Relaxed point defects in Al2WO6 (P-31m)

Each is one defect in a periodic cell, named by the atoms that it adds and removes. Nearby atoms may have rearranged, and its site needn't be the most stable one. Unless it was free, the lattice is the bulk crystal's, which may come from another functional.

Mn in place of one Al atom (Al15MnO48W8, charge +4), loosely relaxed in r2SCAN:
72
Lattice="9.5107 0 0 4.7553 8.2365 0 2.3777 -4.1182 8.5473" pbc="T T T"
Mn 9.508 2.743 0.002
Al 9.518 5.52 0.002
Al 7.139 6.865 0
Al 11.883 6.869 0.004
O 1.54 0.02 0.999
O 6.331 -0.005 1.035
O 3.969 1.368 1.034
O 8.729 1.445 1.002
O 11.023 2.715 1.007
O 6.387 2.784 0.998
O 3.956 4.109 1.033
O 8.784 4.066 1.007
O 11.105 5.441 1
O 6.349 5.488 1.037
O 8.713 6.862 1.035
O 13.478 6.872 1.039
W 4.739 -0.005 2.131
W 9.552 -0.1 2.194
W 7.043 4.153 2.194
W 11.953 4.181 2.191
O 7.951 -0.002 3.231
O 5.525 1.382 3.242
O 10.283 1.356 3.224
O 7.934 2.765 3.214
O 12.641 2.751 3.228
O 10.32 4.13 3.212
O 7.921 5.464 3.243
O 5.55 -1.36 3.252
O 10.312 -1.386 3.269
O 3.171 -0.012 3.256
O 5.542 4.116 3.264
O 12.701 5.491 3.254
Al 7.126 1.381 4.165
Al 9.528 2.77 4.226
Al 2.41 -1.372 4.321
Al 7.128 -1.377 4.273
Al 11.87 1.362 4.272
Al 4.708 2.717 4.274
Al 9.527 5.499 4.272
Al 14.27 5.48 4.384
O 3.984 -1.367 5.333
O 8.729 -1.351 5.315
O 6.352 0.016 5.292
O 11.073 -0.01 5.322
O 3.948 1.335 5.318
O 8.713 1.385 5.278
O 6.337 2.741 5.283
O 11.087 2.751 5.291
O 8.693 4.126 5.302
O 13.47 4.092 5.305
O 6.363 5.487 5.332
O 11.109 5.484 5.294
W 4.841 0.022 6.356
W 9.448 0.083 6.352
W 7.121 4.024 6.354
W 11.875 4.105 6.416
O 7.916 -2.752 7.51
O 3.159 -2.666 7.538
O 10.37 -1.4 7.543
O 5.51 -1.341 7.546
O 12.619 -0.052 7.54
O 7.937 -0.002 7.508
O 10.3 1.322 7.548
O 5.536 1.37 7.511
O 7.928 2.753 7.509
O 12.681 2.751 7.512
O 10.3 4.113 7.513
O 15.116 4.139 7.549
Al 4.783 -2.754 8.544
Al 9.482 -2.762 8.545
Al 7.135 -1.381 8.542
Al 7.129 1.37 8.545

Mn in place of one Al atom (Al15MnO48W8, charge +2, atomic moments summing to 2 μB), loosely relaxed in r2SCAN:
72
Lattice="9.5107 0 0 4.7553 8.2365 0 2.3777 -4.1182 8.5473" pbc="T T T"
Al 2.382 1.367 0.001
Al 4.753 2.74 0.002
Mn 9.508 2.743 0.001
Al 7.13 6.861 0
O 1.57 -0.006 1.028
O 6.328 -0.005 1.028
O 3.967 1.363 1.03
O 8.711 1.375 1.022
O 11.089 2.726 1.028
O 6.349 2.757 1.024
O 3.95 4.113 1.028
O 8.724 4.124 1.023
O 6.342 5.482 1.028
O 11.103 5.475 1.024
O 8.718 6.866 1.027
O 13.476 6.869 1.03
W 4.749 -0.005 2.134
W 9.536 -0.047 2.155
W 7.096 4.127 2.156
W 11.908 4.153 2.159
O 5.551 -1.364 3.247
O 7.943 -0.002 3.241
O 5.538 1.372 3.246
O 10.294 1.362 3.243
O 7.927 2.759 3.239
O 12.666 2.754 3.24
O 10.321 4.125 3.241
O 7.922 5.479 3.244
O 10.302 -1.375 3.253
O 3.18 -0.004 3.25
O 5.554 4.12 3.253
O 12.69 5.485 3.251
Al 7.135 1.378 4.222
Al 2.394 -1.373 4.293
Al 7.136 -1.373 4.273
Al 11.887 1.371 4.273
Al 4.74 2.735 4.274
Al 9.519 2.756 4.253
Al 9.519 5.495 4.272
Al 14.272 5.488 4.326
O 3.979 -1.363 5.305
O 8.726 -1.36 5.305
O 6.341 0.009 5.296
O 11.084 -0.003 5.302
O 3.964 1.354 5.306
O 8.719 1.371 5.293
O 6.347 2.748 5.293
O 11.098 2.753 5.296
O 8.707 4.119 5.301
O 13.47 4.108 5.302
O 6.355 5.483 5.307
O 11.106 5.487 5.299
W 4.796 -0.002 6.387
W 9.486 0.041 6.392
W 7.126 4.083 6.391
W 11.881 4.114 6.413
O 7.914 -2.754 7.517
O 3.179 -2.745 7.521
O 5.537 -1.36 7.523
O 10.301 -1.381 7.523
O 7.933 -0.002 7.517
O 12.662 0.002 7.52
O 5.537 1.364 7.517
O 10.291 1.362 7.518
O 7.919 2.75 7.518
O 12.674 2.752 7.516
O 10.305 4.115 7.52
O 15.074 4.12 7.524
Al 9.497 -2.752 8.546
Al 7.127 1.369 8.546
Al 11.886 1.379 8.546
Al 14.261 2.746 8.544

Mn in place of one Al atom (Al15MnO48W8, atomic moments summing to 3.9 μB), loosely relaxed in r2SCAN:
72
Lattice="9.5107 0 0 4.7553 8.2365 0 2.3777 -4.1182 8.5473" pbc="T T T"
Al 2.393 1.365 0.004
Al 7.104 1.354 0
Mn 9.497 2.738 0
Al 4.753 5.488 -0.001
Al 7.136 6.865 0
Al 11.899 6.852 0.005
O 1.578 -0.004 1.023
O 6.325 -0.018 1.021
O 3.98 1.365 1.026
O 6.346 2.756 1.027
O 3.965 4.123 1.031
O 8.721 4.119 1.015
O 6.351 5.482 1.029
O 11.1 5.481 1.024
O 8.721 6.867 1.027
O 13.487 6.853 1.027
O 8.651 1.292 1.072
O 11.183 2.738 1.064
W 4.755 -0.002 2.141
W 9.513 -0.014 2.145
W 11.896 4.127 2.146
W 7.104 4.12 2.155
O 5.545 -1.368 3.244
O 3.178 -0.003 3.244
O 5.548 1.371 3.237
O 10.3 1.365 3.244
O 7.923 2.756 3.239
O 10.309 4.122 3.249
O 7.92 5.478 3.243
O 10.303 -1.382 3.257
O 7.935 -0.013 3.252
O 12.682 2.754 3.258
O 5.556 4.119 3.255
O 12.687 5.485 3.258
Al 2.381 -1.371 4.28
Al 7.136 -1.371 4.274
Al 7.138 1.36 4.253
Al 11.891 1.373 4.273
Al 4.744 2.737 4.273
Al 9.516 2.747 4.266
Al 9.514 5.492 4.273
Al 14.26 5.499 4.293
O 3.969 -1.371 5.297
O 8.715 -1.362 5.299
O 6.34 0.008 5.289
O 11.086 -0.001 5.303
O 3.973 1.37 5.285
O 8.714 1.375 5.291
O 6.347 2.75 5.29
O 11.099 2.752 5.302
O 8.705 4.119 5.303
O 13.472 4.118 5.306
O 6.351 5.481 5.307
O 11.101 5.485 5.302
W 4.765 0.001 6.401
W 9.5 0.009 6.401
W 7.122 4.09 6.391
W 11.887 4.118 6.406
O 7.904 -2.751 7.524
O 3.172 -2.744 7.53
O 5.541 -1.366 7.522
O 10.212 -1.393 7.481
O 7.927 0.013 7.521
O 12.723 0.09 7.476
O 5.556 1.372 7.515
O 10.296 1.368 7.523
O 7.924 2.756 7.517
O 12.683 2.763 7.52
O 10.309 4.117 7.519
O 15.073 4.115 7.52
Al 7.128 -1.361 8.541
Al 11.89 1.39 8.542

Mn in place of one Al atom (Al15MnO48W8, charge -2, atomic moments summing to 3.9 μB), loosely relaxed in r2SCAN:
72
Lattice="9.5107 0 0 4.7553 8.2365 0 2.3777 -4.1182 8.5473" pbc="T T T"
Mn 9.511 2.745 0
Al 4.756 5.491 -0.001
Al 9.508 5.524 0.001
Al 7.124 6.858 0
Al 11.897 6.858 0.002
O 1.585 -0.002 1.02
O 6.333 -0.014 1.021
O 3.979 1.367 1.023
O 6.339 2.749 1.022
O 3.969 4.125 1.025
O 6.332 5.488 1.027
O 11.099 5.485 1.023
O 8.708 6.875 1.024
O 13.478 6.85 1.025
O 8.655 1.285 1.065
O 11.205 2.728 1.071
O 8.677 4.216 1.068
W 4.754 -0.001 2.142
W 9.507 -0.006 2.139
W 7.131 4.121 2.137
W 11.896 4.116 2.138
O 5.553 1.372 3.241
O 10.305 1.369 3.246
O 7.921 2.748 3.235
O 10.308 4.116 3.245
O 5.541 -1.372 3.252
O 10.299 -1.378 3.26
O 3.167 -0.003 3.254
O 7.923 -0.009 3.258
O 12.689 2.757 3.264
O 5.548 4.128 3.258
O 7.913 5.493 3.269
O 12.683 5.49 3.257
Al 2.371 -1.374 4.276
Al 7.134 -1.373 4.273
Al 7.136 1.365 4.273
Al 11.894 1.375 4.273
Al 4.763 2.748 4.273
Al 9.509 2.739 4.271
Al 9.503 5.485 4.273
Al 14.262 5.496 4.274
O 3.964 -1.369 5.301
O 8.711 -1.37 5.288
O 6.341 0.001 5.288
O 11.094 0.002 5.299
O 3.978 1.372 5.28
O 8.714 1.37 5.286
O 6.349 2.737 5.286
O 11.094 2.743 5.292
O 8.717 4.105 5.275
O 13.478 4.121 5.304
O 6.341 5.484 5.309
O 11.094 5.483 5.294
W 4.757 0.004 6.409
W 9.504 -0.001 6.408
W 7.136 4.112 6.409
W 11.889 4.116 6.404
O 3.234 -2.831 7.48
O 7.91 -2.746 7.527
O 5.545 -1.368 7.525
O 10.195 -1.384 7.481
O 7.917 0.01 7.523
O 12.721 0.101 7.478
O 5.556 1.373 7.522
O 10.301 1.372 7.528
O 7.92 2.737 7.521
O 12.685 2.762 7.524
O 10.309 4.102 7.525
O 15.061 4.114 7.525
Al 4.782 -2.766 8.545
Al 9.484 -2.762 8.546
Al 7.133 -1.364 8.545

Mn in place of one Al atom (Al15MnO48W8, charge -1, atomic moments summing to 4.8 μB), loosely relaxed in r2SCAN:
72
Lattice="9.5107 0 0 4.7553 8.2365 0 2.3777 -4.1182 8.5473" pbc="T T T"
Al 2.402 1.356 0
Al 7.108 1.357 -0.001
Mn 9.511 2.744 0
Al 4.754 2.756 -0.001
Al 4.756 5.491 -0.001
Al 7.122 6.856 -0.001
Al 11.898 6.855 0
O 1.583 -0.004 1.022
O 6.323 -0.017 1.023
O 3.981 1.363 1.028
O 6.339 2.748 1.022
O 3.965 4.125 1.027
O 6.332 5.488 1.028
O 11.099 5.486 1.024
O 8.716 6.882 1.025
O 13.481 6.855 1.028
O 8.656 1.286 1.068
O 11.204 2.731 1.072
O 8.675 4.216 1.069
W 4.755 -0.001 2.142
W 9.508 -0.006 2.135
W 7.129 4.121 2.136
W 11.895 4.116 2.136
O 5.541 -1.369 3.246
O 3.18 -0.002 3.247
O 5.547 1.363 3.235
O 10.304 1.366 3.246
O 7.919 2.747 3.233
O 10.311 4.118 3.246
O 10.299 -1.373 3.257
O 7.93 -0.008 3.255
O 12.689 2.757 3.266
O 5.548 4.128 3.259
O 7.91 5.492 3.268
O 12.681 5.487 3.258
Al 2.373 -1.376 4.281
Al 7.137 -1.372 4.273
Al 7.137 1.367 4.271
Al 11.895 1.376 4.273
Al 4.762 2.748 4.273
Al 9.507 2.741 4.265
Al 9.501 5.485 4.273
Al 14.264 5.496 4.276
O 3.968 -1.367 5.301
O 8.714 -1.367 5.292
O 6.338 0.001 5.287
O 11.091 0.002 5.299
O 3.978 1.372 5.28
O 8.718 1.369 5.289
O 6.351 2.738 5.287
O 11.099 2.753 5.299
O 8.712 4.104 5.278
O 13.466 4.12 5.311
O 6.339 5.484 5.313
O 11.097 5.482 5.301
W 4.758 0.004 6.411
W 9.505 -0.001 6.411
W 7.134 4.113 6.411
W 11.888 4.117 6.404
O 3.234 -2.832 7.477
O 7.902 -2.754 7.523
O 5.546 -1.37 7.523
O 10.197 -1.384 7.478
O 7.922 0.01 7.519
O 12.723 0.099 7.476
O 5.556 1.37 7.519
O 10.299 1.371 7.524
O 7.919 2.737 7.518
O 12.682 2.764 7.519
O 10.319 4.105 7.522
O 15.061 4.114 7.525
Al 11.887 1.401 8.546

Mn in place of one Al atom (Al15MnO48W8, charge +1, atomic moments summing to 2.9 μB), loosely relaxed in r2SCAN:
72
Lattice="9.5107 0 0 4.7553 8.2365 0 2.3777 -4.1182 8.5473" pbc="T T T"
Al 2.388 1.368 -0.001
Al 7.122 1.366 0
Al 4.757 2.741 -0.001
Mn 9.509 2.745 0
Al 4.753 5.488 -0.001
Al 9.512 5.501 0
Al 7.134 6.863 0
O 1.572 -0.002 1.025
O 6.33 -0.004 1.03
O 3.971 1.364 1.031
O 8.711 1.374 1.026
O 11.098 2.735 1.025
O 6.35 2.757 1.028
O 3.951 4.114 1.028
O 8.725 4.122 1.025
O 6.346 5.482 1.03
O 11.103 5.479 1.027
O 8.72 6.869 1.03
O 13.479 6.873 1.028
W 4.751 -0.004 2.135
W 9.534 -0.031 2.154
W 7.098 4.12 2.154
W 11.901 4.148 2.155
O 5.546 -1.363 3.248
O 10.301 -1.372 3.25
O 3.178 -0.003 3.249
O 7.942 -0.002 3.244
O 5.537 1.368 3.249
O 10.291 1.36 3.244
O 7.923 2.759 3.243
O 12.664 2.753 3.239
O 10.317 4.122 3.243
O 7.92 5.474 3.242
O 12.685 5.484 3.248
O 5.552 4.116 3.252
Al 7.132 1.375 4.239
Al 2.389 -1.374 4.286
Al 7.133 -1.374 4.273
Al 11.883 1.369 4.273
Al 4.738 2.734 4.274
Al 9.516 2.754 4.259
Al 9.515 5.492 4.273
Al 14.268 5.488 4.308
O 3.975 -1.365 5.304
O 8.726 -1.359 5.304
O 6.338 0.005 5.298
O 11.079 -0.005 5.301
O 3.962 1.353 5.308
O 8.719 1.369 5.297
O 6.342 2.748 5.295
O 11.098 2.752 5.297
O 8.702 4.12 5.303
O 13.465 4.11 5.297
O 6.352 5.481 5.303
O 11.104 5.483 5.298
W 4.789 -0.005 6.392
W 9.497 0.034 6.393
W 7.118 4.087 6.393
W 11.883 4.115 6.411
O 7.917 -2.754 7.515
O 3.177 -2.743 7.521
O 5.541 -1.362 7.519
O 10.301 -1.381 7.52
O 7.937 -0.002 7.519
O 12.674 0.005 7.523
O 5.539 1.364 7.518
O 10.296 1.362 7.52
O 7.921 2.753 7.516
O 12.677 2.754 7.516
O 10.31 4.115 7.517
O 15.074 4.119 7.52
Al 14.264 2.747 8.546

Mn in place of one Al atom (Al15MnO48W8, charge +3, atomic moments summing to 1.2 μB), loosely relaxed in r2SCAN:
72
Lattice="9.5107 0 0 4.7553 8.2365 0 2.3777 -4.1182 8.5473" pbc="T T T"
Al 2.387 1.373 0.001
Mn 9.506 2.743 0
Al 7.137 6.864 0.001
Al 11.887 6.865 0
O 1.571 0 1.025
O 6.331 -0.002 1.027
O 3.97 1.365 1.028
O 8.715 1.385 1.024
O 11.089 2.732 1.028
O 6.356 2.764 1.016
O 3.954 4.114 1.026
O 8.737 4.117 1.019
O 6.347 5.485 1.031
O 11.107 5.477 1.023
O 8.721 6.868 1.028
O 13.482 6.871 1.029
W 4.746 -0.004 2.136
W 9.536 -0.057 2.164
W 7.079 4.136 2.17
W 11.916 4.154 2.16
O 5.546 -1.363 3.247
O 7.94 -0.003 3.238
O 5.532 1.378 3.242
O 10.291 1.358 3.245
O 7.925 2.758 3.233
O 12.66 2.753 3.239
O 10.311 4.126 3.235
O 7.919 5.475 3.242
O 10.301 -1.377 3.255
O 3.172 -0.008 3.252
O 5.547 4.12 3.254
O 12.689 5.483 3.251
Al 7.128 1.374 4.207
Al 9.516 2.757 4.243
Al 2.392 -1.376 4.304
Al 7.129 -1.375 4.271
Al 11.884 1.369 4.273
Al 4.729 2.728 4.277
Al 9.518 5.495 4.272
Al 14.266 5.485 4.342
O 3.976 -1.37 5.309
O 8.722 -1.36 5.308
O 6.34 0.01 5.294
O 11.079 -0.004 5.303
O 3.959 1.35 5.308
O 8.716 1.371 5.293
O 6.345 2.745 5.293
O 11.09 2.75 5.295
O 8.704 4.12 5.302
O 13.47 4.102 5.305
O 6.353 5.484 5.312
O 11.105 5.483 5.296
W 4.801 0 6.383
W 9.475 0.046 6.383
W 7.127 4.068 6.38
W 11.88 4.112 6.411
O 7.919 -2.754 7.518
O 3.177 -2.733 7.527
O 5.541 -1.359 7.523
O 10.314 -1.384 7.521
O 7.937 0.001 7.517
O 12.667 -0.001 7.519
O 5.54 1.366 7.519
O 10.298 1.356 7.525
O 7.925 2.753 7.516
O 12.678 2.755 7.517
O 10.308 4.116 7.52
O 15.083 4.121 7.53
Al 9.504 -2.75 8.546
Al 7.133 -1.377 8.544
Al 7.13 1.371 8.545
Al 11.897 1.382 8.545

Mn in place of one Al atom (Al15MnO48W8, charge +4), loosely relaxed in HSE06:
72
Lattice="9.5107 0 0 4.7553 8.2365 0 2.3777 -4.1182 8.5473" pbc="T T T"
Mn 9.504 2.742 0.001
Al 7.139 6.866 0
Al 11.884 6.869 0.003
O 1.531 0.021 0.999
O 6.324 -0.007 1.037
O 3.972 1.363 1.035
O 8.729 1.467 0.989
O 11.002 2.704 0.998
O 6.397 2.792 0.997
O 3.947 4.107 1.037
O 8.802 4.055 0.994
O 11.11 5.432 0.998
O 6.355 5.482 1.039
O 8.715 6.865 1.035
O 13.482 6.881 1.043
W 4.737 -0.008 2.131
W 9.566 -0.108 2.2
W 7.035 4.151 2.196
W 11.95 4.19 2.192
O 7.96 0.001 3.225
O 10.274 1.35 3.218
O 5.519 1.38 3.241
O 7.933 2.773 3.207
O 12.632 2.755 3.223
O 10.327 4.132 3.207
O 7.921 5.454 3.237
O 5.551 -1.352 3.25
O 10.312 -1.388 3.268
O 3.176 -0.014 3.256
O 5.547 4.115 3.264
O 12.703 5.487 3.253
Al 7.125 1.385 4.146
Al 9.531 2.776 4.217
Al 2.416 -1.373 4.329
Al 7.131 -1.375 4.273
Al 11.864 1.358 4.273
Al 4.699 2.712 4.275
Al 9.533 5.503 4.272
Al 14.272 5.477 4.403
O 3.989 -1.361 5.337
O 8.736 -1.345 5.321
O 6.35 0.019 5.292
O 11.063 -0.015 5.328
O 3.947 1.324 5.324
O 8.712 1.386 5.279
O 6.339 2.746 5.284
O 11.087 2.756 5.29
O 8.686 4.131 5.307
O 13.465 4.088 5.307
O 6.369 5.483 5.338
O 11.116 5.481 5.294
W 9.448 0.098 6.348
W 4.849 0.016 6.354
W 7.116 4.019 6.353
W 11.871 4.105 6.416
O 7.911 -2.757 7.508
O 3.158 -2.646 7.549
O 5.504 -1.332 7.547
O 12.599 -0.065 7.55
O 7.946 -0.003 7.505
O 10.296 1.314 7.548
O 5.531 1.363 7.508
O 7.926 2.76 7.508
O 12.678 2.757 7.511
O 10.304 4.113 7.513
O 10.388 -1.411 7.557
O 15.128 4.143 7.55
Al 4.785 -2.754 8.546
Al 9.474 -2.767 8.545
Al 7.135 -1.381 8.543
Al 7.126 1.368 8.546
Al 11.897 1.404 8.546

Mn in place of one Al atom (Al15MnO48W8, charge +1, atomic moments summing to 2.9 μB), loosely relaxed in HSE06:
72
Lattice="9.5107 0 0 4.7553 8.2365 0 2.3777 -4.1182 8.5473" pbc="T T T"
Al 2.386 1.368 0
Al 7.123 1.365 -0.001
Al 4.757 2.744 -0.001
Mn 9.511 2.744 0
Al 4.751 5.487 -0.001
Al 9.512 5.499 0
Al 7.133 6.863 0
O 1.567 -0.004 1.029
O 6.325 -0.004 1.03
O 3.972 1.361 1.03
O 8.715 1.377 1.022
O 11.093 2.736 1.021
O 6.353 2.762 1.03
O 3.947 4.114 1.031
O 8.725 4.116 1.02
O 6.348 5.478 1.031
O 11.107 5.476 1.03
O 8.723 6.872 1.029
O 13.483 6.876 1.031
W 4.751 -0.004 2.135
W 9.533 -0.029 2.152
W 7.1 4.12 2.153
W 11.901 4.146 2.151
O 5.545 -1.36 3.247
O 10.297 -1.37 3.25
O 3.181 -0.003 3.246
O 7.947 -0.002 3.24
O 5.534 1.366 3.246
O 10.287 1.357 3.242
O 7.922 2.763 3.24
O 12.661 2.757 3.236
O 10.323 4.123 3.239
O 7.917 5.472 3.24
O 12.685 5.48 3.247
O 5.557 4.119 3.252
Al 7.132 1.374 4.232
Al 2.391 -1.374 4.288
Al 7.134 -1.373 4.273
Al 11.883 1.368 4.273
Al 4.735 2.733 4.274
Al 9.517 2.756 4.259
Al 9.514 5.491 4.273
Al 14.267 5.488 4.316
O 3.977 -1.361 5.308
O 8.727 -1.356 5.307
O 6.333 0.008 5.299
O 11.074 -0.007 5.304
O 3.964 1.349 5.311
O 8.719 1.366 5.297
O 6.346 2.751 5.294
O 11.1 2.755 5.3
O 8.697 4.119 5.306
O 13.461 4.108 5.301
O 6.356 5.478 5.306
O 11.107 5.481 5.299
W 4.787 -0.005 6.394
W 9.498 0.032 6.393
W 7.12 4.087 6.395
W 11.883 4.115 6.412
O 7.915 -2.757 7.516
O 3.172 -2.741 7.525
O 5.54 -1.358 7.516
O 10.306 -1.379 7.525
O 7.943 0 7.516
O 12.673 0 7.527
O 5.537 1.36 7.515
O 10.291 1.358 7.517
O 7.918 2.756 7.515
O 12.675 2.757 7.516
O 10.314 4.116 7.518
O 15.08 4.118 7.516
Al 14.267 2.747 8.546

Mn in place of one Al atom (Al15MnO48W8, atomic moments summing to 3.9 μB), relaxed in HSE06:
72
Lattice="9.5107 0 0 4.7553 8.2365 0 2.3777 -4.1182 8.5473" pbc="T T T"
Al 2.394 1.365 0.003
Al 7.099 1.352 0
Mn 9.496 2.738 0
Al 4.757 5.49 -0.001
Al 7.136 6.865 0
Al 11.9 6.852 0.004
O 1.572 -0.004 1.028
O 6.316 -0.021 1.025
O 3.984 1.357 1.029
O 6.351 2.759 1.029
O 3.964 4.125 1.034
O 8.716 4.122 1.013
O 6.358 5.476 1.031
O 11.106 5.476 1.029
O 8.723 6.873 1.029
O 13.491 6.854 1.03
O 8.647 1.275 1.079
O 11.192 2.743 1.069
W 4.754 -0.002 2.141
W 9.513 -0.014 2.142
W 7.106 4.119 2.15
W 11.897 4.125 2.142
O 5.539 -1.363 3.242
O 3.184 -0.004 3.244
O 5.545 1.364 3.234
O 10.296 1.357 3.242
O 7.92 2.761 3.236
O 10.318 4.121 3.247
O 7.918 5.47 3.24
O 10.298 -1.378 3.257
O 7.94 -0.017 3.253
O 12.681 2.761 3.257
O 5.565 4.117 3.251
O 12.684 5.478 3.256
Al 2.379 -1.373 4.279
Al 7.133 -1.373 4.275
Al 7.139 1.36 4.253
Al 11.891 1.373 4.273
Al 4.744 2.737 4.272
Al 9.513 2.745 4.266
Al 9.513 5.491 4.273
Al 14.259 5.5 4.293
O 3.973 -1.363 5.299
O 8.714 -1.356 5.3
O 6.334 0.01 5.29
O 11.079 -0.001 5.306
O 3.979 1.366 5.283
O 8.716 1.368 5.292
O 6.35 2.759 5.294
O 11.101 2.757 5.303
O 8.697 4.12 5.306
O 13.465 4.119 5.309
O 6.353 5.476 5.31
O 11.102 5.478 5.305
W 4.765 0.004 6.405
W 9.5 0.009 6.403
W 7.122 4.092 6.397
W 11.887 4.116 6.406
O 7.898 -2.757 7.52
O 3.17 -2.75 7.532
O 5.54 -1.358 7.517
O 10.202 -1.387 7.478
O 7.931 0.015 7.518
O 12.734 0.102 7.468
O 5.559 1.37 7.511
O 10.293 1.362 7.518
O 7.923 2.765 7.515
O 12.679 2.773 7.517
O 10.315 4.117 7.518
O 15.077 4.118 7.518
Al 7.129 -1.361 8.542
Al 11.891 1.393 8.543

Mn in place of one Al atom (Al15MnO48W8, charge -1, atomic moments summing to 4.8 μB), loosely relaxed in HSE06:
72
Lattice="9.5107 0 0 4.7553 8.2365 0 2.3777 -4.1182 8.5473" pbc="T T T"
Al 2.416 1.347 0
Al 7.094 1.349 -0.001
Mn 9.512 2.745 0
Al 4.754 2.761 -0.001
Al 4.757 5.491 -0.001
Al 7.117 6.853 0
Al 11.903 6.852 0
O 1.572 -0.002 1.024
O 6.313 -0.026 1.025
O 3.991 1.358 1.03
O 6.346 2.757 1.022
O 3.967 4.13 1.031
O 6.327 5.487 1.033
O 11.102 5.476 1.026
O 8.713 6.894 1.028
O 13.485 6.851 1.034
O 8.635 1.249 1.084
O 11.248 2.728 1.089
O 8.655 4.256 1.088
W 4.754 -0.001 2.145
W 9.503 -0.014 2.138
W 7.125 4.129 2.139
W 11.904 4.116 2.138
O 5.536 -1.366 3.244
O 3.185 -0.002 3.248
O 5.545 1.358 3.227
O 10.303 1.36 3.238
O 7.916 2.751 3.218
O 10.318 4.118 3.237
O 10.296 -1.371 3.263
O 7.935 -0.015 3.255
O 12.692 2.766 3.27
O 5.551 4.133 3.263
O 7.9 5.491 3.276
O 12.681 5.481 3.26
Al 2.37 -1.375 4.287
Al 7.135 -1.373 4.273
Al 7.138 1.366 4.267
Al 11.898 1.377 4.273
Al 9.506 2.738 4.259
Al 4.766 2.75 4.273
Al 9.499 5.483 4.273
Al 14.263 5.497 4.28
O 3.971 -1.362 5.31
O 8.711 -1.359 5.292
O 6.333 0.004 5.285
O 11.086 0.005 5.307
O 3.988 1.37 5.276
O 8.718 1.364 5.283
O 6.356 2.739 5.284
O 11.102 2.757 5.299
O 8.706 4.095 5.27
O 13.461 4.121 5.319
O 6.341 5.478 5.328
O 11.097 5.476 5.303
W 4.762 0.012 6.408
W 9.495 -0.001 6.408
W 7.14 4.104 6.408
W 11.888 4.116 6.402
O 3.259 -2.87 7.457
O 7.891 -2.757 7.52
O 5.539 -1.362 7.521
O 10.155 -1.384 7.462
O 7.921 0.015 7.513
O 12.743 0.139 7.458
O 5.56 1.369 7.515
O 10.295 1.361 7.522
O 7.916 2.734 7.513
O 12.683 2.776 7.516
O 10.328 4.097 7.519
O 15.072 4.116 7.525
Al 11.886 1.418 8.546

Mn in place of one Al atom (Al15MnO48W8, charge +3, atomic moments summing to 1.2 μB), loosely relaxed in HSE06:
72
Lattice="9.5107 0 0 4.7553 8.2365 0 2.3777 -4.1182 8.5473" pbc="T T T"
Al 2.391 1.374 -0.001
Mn 9.564 2.777 0.001
Al 9.521 5.5 0
Al 7.14 6.866 0
Al 11.883 6.857 0.01
O 1.553 -0.006 1.043
O 6.306 -0.026 1.045
O 3.97 1.353 1.031
O 8.695 1.376 0.99
O 11.09 2.735 1.021
O 6.395 2.77 0.959
O 3.962 4.113 1.031
O 8.734 4.115 1.003
O 6.346 5.479 1.023
O 11.12 5.47 1.033
O 8.709 6.863 1.031
O 13.49 6.874 1.055
W 4.72 -0.016 2.139
W 9.608 -0.163 2.237
W 7.091 4.167 2.158
W 11.927 4.172 2.164
O 5.55 -1.348 3.246
O 7.972 -0.003 3.226
O 10.268 1.33 3.222
O 5.513 1.381 3.228
O 7.941 2.733 3.171
O 12.647 2.755 3.23
O 10.327 4.143 3.221
O 10.333 -1.436 3.294
O 3.167 -0.023 3.265
O 5.583 4.107 3.251
O 7.917 5.454 3.251
O 12.709 5.476 3.263
Al 7.101 1.383 4.147
Al 9.531 2.784 4.178
Al 7.134 -1.373 4.273
Al 11.88 1.367 4.272
Al 4.712 2.718 4.276
Al 9.544 5.508 4.272
Al 2.422 -1.377 4.367
Al 14.26 5.458 4.402
O 3.998 -1.368 5.324
O 8.739 -1.334 5.32
O 6.342 0.03 5.283
O 11.042 -0.012 5.324
O 3.955 1.336 5.316
O 8.681 1.428 5.252
O 6.35 2.778 5.293
O 11.076 2.751 5.281
O 8.683 4.126 5.293
O 13.464 4.082 5.318
O 11.12 5.478 5.299
O 6.339 5.507 5.372
W 9.42 0.164 6.31
W 4.821 0.004 6.383
W 7.158 4.058 6.39
W 11.857 4.093 6.407
O 7.887 -2.764 7.5
O 3.175 -2.735 7.54
O 5.542 -1.345 7.512
O 7.944 0.005 7.49
O 12.671 -0.003 7.525
O 10.283 1.347 7.502
O 5.544 1.371 7.514
O 7.919 2.752 7.523
O 12.668 2.758 7.514
O 10.299 4.108 7.515
O 10.294 -1.396 7.557
O 15.108 4.148 7.585
Al 9.405 -2.81 8.545
Al 7.126 -1.377 8.534
Al 7.12 1.363 8.546
